Relaxed structures: Fm-3m LiCl(100) on F-43m ScNiSb(110)

6 cells of LiCl(100) on 3 of ScNiSb(110), with [011] along [1-1-2]; the film is strained by +3.4% and −2.6% in the plane and −0.1% along its normal. The learned potential PET-MAD placed the film on the substrate, for up to three pairs of terminations. DFT then relaxed up to 6 Å on each side of the interface, with the rest of the substrate held and the rest of the film rigid, and the same atoms of each slab alone.

The interface (48 Cl, 48 Li, 33 Ni, 33 Sb and 33 Sc atoms), relaxed in r2SCAN+rVV10:
195
Lattice="4.2891 6.0657 0 -8.5783 6.0657 0 0 0 56" pbc="T T F"
Sb 0 3.015 6.776
Sb -4.289 9.081 6.776
Sb 0 9.081 6.776
Sc -4.288 6.031 6.978
Sc 0.001 6.031 6.978
Sc -4.288 12.096 6.978
Ni -2.145 4.454 7.078
Ni 2.144 4.454 7.078
Ni -2.145 10.52 7.078
Sc -2.142 3.027 9.028
Sc -6.431 9.093 9.028
Sc -2.142 9.093 9.028
Ni 0 1.508 9.073
Sb -6.434 6.076 9.058
Sb -2.145 6.076 9.058
Sb 2.144 6.076 9.058
Ni -4.289 7.574 9.073
Ni 0 7.574 9.073
Sc 0.002 0.001 11.193
Sb -4.29 3.034 11.191
Sb -0.001 3.034 11.191
Ni -2.145 4.547 11.193
Ni 2.144 4.547 11.193
Sc -4.287 6.067 11.193
Sc 0.002 6.067 11.193
Sb -4.29 9.1 11.191
Ni -2.145 10.612 11.193
Ni 0 1.516 13.319
Sc -2.145 3.033 13.319
Sc 2.145 3.033 13.319
Sb -6.434 6.066 13.319
Sb -2.145 6.066 13.319
Sb 2.145 6.066 13.319
Ni -4.289 7.582 13.319
Ni 0 7.582 13.319
Sc -2.145 9.099 13.319
Sc 0 0 15.464
Sb -4.289 3.033 15.464
Sb 0 3.033 15.464
Ni -6.434 4.549 15.464
Ni -2.145 4.549 15.464
Ni 2.145 4.549 15.464
Sc -4.289 6.066 15.464
Sc 0 6.066 15.464
Sb -4.289 9.099 15.464
Ni 0 1.516 17.608
Sc -2.145 3.033 17.608
Sc 2.145 3.033 17.608
Sb -6.434 6.066 17.608
Sb -2.145 6.066 17.608
Sb 2.145 6.066 17.608
Ni -4.289 7.582 17.608
Ni 0 7.582 17.608
Sc -2.145 9.099 17.608
Sc 0 0 19.753
Sb -4.289 3.033 19.753
Sb 0 3.033 19.753
Ni -6.434 4.549 19.753
Ni -2.145 4.549 19.753
Ni 2.145 4.549 19.753
Sc -4.289 6.066 19.753
Sc 0 6.066 19.753
Sb -4.289 9.099 19.753
Ni 0 1.516 21.898
Sc -2.145 3.033 21.898
Sc 2.145 3.033 21.898
Sb -6.434 6.066 21.898
Sb -2.145 6.066 21.898
Sb 2.145 6.066 21.898
Ni -4.289 7.582 21.898
Ni 0 7.582 21.898
Sc -2.145 9.099 21.898
Sb 0.001 3.023 24.032
Ni -6.438 4.553 24.032
Ni -2.148 4.552 24.028
Ni 2.146 4.554 24.036
Sc -0.001 6.049 24.038
Sc -4.292 6.052 24.043
Sb -4.292 9.088 24.032
Sb -0.009 9.085 24.03
Sc -4.293 12.12 24.043
Ni -0.006 7.53 26.145
Ni 0 1.467 26.154
Sc -2.159 3.025 26.153
Sb -6.442 6.083 26.185
Sb -2.151 6.092 26.181
Sb 2.139 6.091 26.195
Ni -4.296 7.536 26.159
Sc -6.425 9.102 26.172
Sc -2.16 9.094 26.177
Ni -2.171 4.491 28.113
Ni -2.164 10.526 28.125
Ni 2.153 4.514 28.15
Sb -0.013 3.05 28.268
Sc -4.315 5.957 28.31
Sc -0.02 6.018 28.346
Sb -0.005 9.024 28.302
Sc -4.278 12.113 28.343
Sb -4.316 9.039 28.368
Cl -4.799 5.507 30.869
Cl -8.178 6.526 30.925
Cl -0.033 5.935 31.019
Li -4.941 7.851 31.005
Li 0.238 3.186 31.11
Li -0.269 8.462 31.081
Li -3.482 10.314 31.423
Cl -2.192 2.905 31.587
Cl 2.636 3.824 31.606
Li -2.464 5.433 31.565
Li 2.369 6.388 31.603
Cl -2.629 8.115 31.609
Li -2.186 2.906 34.011
Cl 0.282 3.379 34.03
Cl -2.508 5.476 33.993
Cl 2.443 6.41 34.012
Cl -5.393 7.424 34.022
Li -2.842 8.023 34.019
Li -5.824 9.901 34.025
Cl -3.217 10.575 33.967
Li -5.042 4.965 34.134
Li -0.035 5.956 34.142
Li -7.845 6.972 34.133
Cl -0.351 8.51 34.062
Cl -2.175 2.916 36.569
Li 0.327 3.422 36.569
Cl -5.034 4.938 36.569
Li -2.532 5.444 36.569
Cl -0.03 5.949 36.569
Li 2.472 6.455 36.569
Cl -7.894 6.96 36.569
Li -5.392 7.465 36.569
Cl -2.89 7.971 36.569
Li -0.388 8.476 36.569
Cl -5.749 9.993 36.569
Li -3.247 10.498 36.569
Li -2.175 2.916 39.106
Cl 0.327 3.422 39.106
Li -5.034 4.938 39.106
Cl -2.532 5.444 39.106
Li -0.03 5.949 39.106
Cl 2.472 6.455 39.106
Li -7.894 6.96 39.106
Cl -5.392 7.465 39.106
Li -2.89 7.971 39.106
Cl -0.388 8.476 39.106
Li -5.749 9.993 39.106
Cl -3.247 10.498 39.106
Cl -2.175 2.916 41.644
Li 0.327 3.422 41.644
Cl -5.034 4.938 41.644
Li -2.532 5.444 41.644
Cl -0.03 5.949 41.644
Li 2.472 6.455 41.644
Cl -7.894 6.96 41.644
Li -5.392 7.465 41.644
Cl -2.89 7.971 41.644
Li -0.388 8.476 41.644
Cl -5.749 9.993 41.644
Li -3.247 10.498 41.644
Li -2.175 2.916 44.182
Cl 0.327 3.422 44.182
Li -5.034 4.938 44.182
Cl -2.532 5.444 44.182
Li -0.03 5.949 44.182
Cl 2.472 6.455 44.182
Li -7.894 6.96 44.182
Cl -5.392 7.465 44.182
Li -2.89 7.971 44.182
Cl -0.388 8.476 44.182
Li -5.749 9.993 44.182
Cl -3.247 10.498 44.182
Cl -2.176 2.915 46.691
Cl -5.035 4.937 46.691
Cl -0.031 5.948 46.691
Cl -7.895 6.959 46.691
Cl -2.891 7.97 46.691
Cl -5.75 9.992 46.691
Li 0.337 3.429 46.758
Li -2.523 5.451 46.758
Li 2.481 6.462 46.758
Li -5.382 7.473 46.758
Li -0.378 8.484 46.758
Li -3.237 10.506 46.758
Li -2.172 2.922 49.116
Li -5.031 4.944 49.116
Li -0.027 5.955 49.116
Li -7.891 6.966 49.116
Li -2.887 7.977 49.116
Li -5.746 9.999 49.116
Cl 0.33 3.423 49.289
Cl -2.53 5.445 49.289
Cl 2.474 6.456 49.289
Cl -5.389 7.467 49.289
Cl -0.385 8.478 49.289
Cl -3.245 10.5 49.289

The strained slab of Fm-3m LiCl(100) alone (48 Cl and 48 Li atoms), relaxed in r2SCAN+rVV10:
96
Lattice="4.2891 6.0657 0 -8.5783 6.0657 0 0 0 32" pbc="T T F"
Cl -2.196 2.91 7.085
Cl -5.062 4.931 7.083
Cl -0.057 5.945 7.085
Cl -7.919 6.945 7.086
Cl -2.917 7.962 7.085
Cl -5.778 9.981 7.087
Li 0.314 3.415 7.267
Li -2.552 5.429 7.265
Li 2.44 6.46 7.266
Li -5.399 7.441 7.265
Li -0.426 8.479 7.27
Li -3.294 10.508 7.266
Li -2.199 2.91 9.613
Li -5.057 4.934 9.604
Li -0.054 5.943 9.597
Li -7.922 6.949 9.604
Li -2.915 7.966 9.609
Li -5.775 9.984 9.607
Cl 0.303 3.412 9.684
Cl -2.557 5.436 9.681
Cl 2.447 6.444 9.682
Cl -5.417 7.453 9.683
Cl -0.413 8.469 9.684
Cl -3.273 10.489 9.683
Cl -2.2 2.906 12.196
Li 0.302 3.412 12.196
Cl -5.06 4.928 12.196
Li -2.558 5.434 12.196
Cl -0.056 5.939 12.196
Li 2.446 6.445 12.196
Cl -7.919 6.95 12.196
Li -5.417 7.456 12.196
Cl -2.915 7.961 12.196
Li -0.413 8.467 12.196
Cl -5.774 9.983 12.196
Li -3.273 10.489 12.196
Li -2.2 2.906 14.734
Cl 0.302 3.412 14.734
Li -5.06 4.928 14.734
Cl -2.558 5.434 14.734
Li -0.056 5.939 14.734
Cl 2.446 6.445 14.734
Li -7.919 6.95 14.734
Cl -5.417 7.456 14.734
Li -2.915 7.961 14.734
Cl -0.413 8.467 14.734
Li -5.774 9.983 14.734
Cl -3.273 10.489 14.734
Cl -2.2 2.906 17.272
Li 0.302 3.412 17.272
Cl -5.06 4.928 17.272
Li -2.558 5.434 17.272
Cl -0.056 5.939 17.272
Li 2.446 6.445 17.272
Cl -7.919 6.95 17.272
Li -5.417 7.456 17.272
Cl -2.915 7.961 17.272
Li -0.413 8.467 17.272
Cl -5.774 9.983 17.272
Li -3.273 10.489 17.272
Li -2.2 2.906 19.809
Cl 0.302 3.412 19.809
Li -5.06 4.928 19.809
Cl -2.558 5.434 19.809
Li -0.056 5.939 19.809
Cl 2.446 6.445 19.809
Li -7.919 6.95 19.809
Cl -5.417 7.456 19.809
Li -2.915 7.961 19.809
Cl -0.413 8.467 19.809
Li -5.774 9.983 19.809
Cl -3.273 10.489 19.809
Cl -2.201 2.906 22.319
Cl -5.061 4.928 22.319
Cl -0.057 5.938 22.319
Cl -7.92 6.949 22.319
Cl -2.916 7.96 22.319
Cl -5.776 9.982 22.319
Li 0.311 3.42 22.385
Li -2.548 5.442 22.385
Li 2.456 6.453 22.385
Li -5.407 7.464 22.385
Li -0.404 8.475 22.385
Li -3.263 10.496 22.385
Li -2.197 2.912 24.744
Li -5.057 4.934 24.744
Li -0.053 5.945 24.744
Li -7.916 6.956 24.744
Li -2.912 7.967 24.744
Li -5.772 9.989 24.744
Cl 0.304 3.413 24.917
Cl -2.555 5.435 24.917
Cl 2.449 6.446 24.917
Cl -5.415 7.457 24.917
Cl -0.411 8.468 24.917
Cl -3.27 10.49 24.917
